Relaxed surfaces of WAl (P4/nmm)

Miller indices refer to the conventional cell with roughly a = 3.1 Å, c = 6.2 Å. A slab's termination, or an adsorbate's site, needn't be the most stable one. Unless it was free, the lattice is the bulk crystal's, which may come from another functional.

A (001) slab (6 Al and 6 W atoms), relaxed in r2SCAN:
12
Lattice="3.2455 0 0 0 3.2455 0 0 0 30.7726" pbc="T T F"
Al 2.434 2.434 7.478
W 0.811 0.811 8.849
W 2.434 2.434 10.275
Al 0.811 0.811 11.748
Al 2.434 2.434 13.2
W 0.811 0.811 14.702
W 2.434 2.434 16.07
Al 0.811 0.811 17.572
Al 2.434 2.434 19.025
W 0.811 0.811 20.497
W 2.434 2.434 21.924
Al 0.811 0.811 23.295
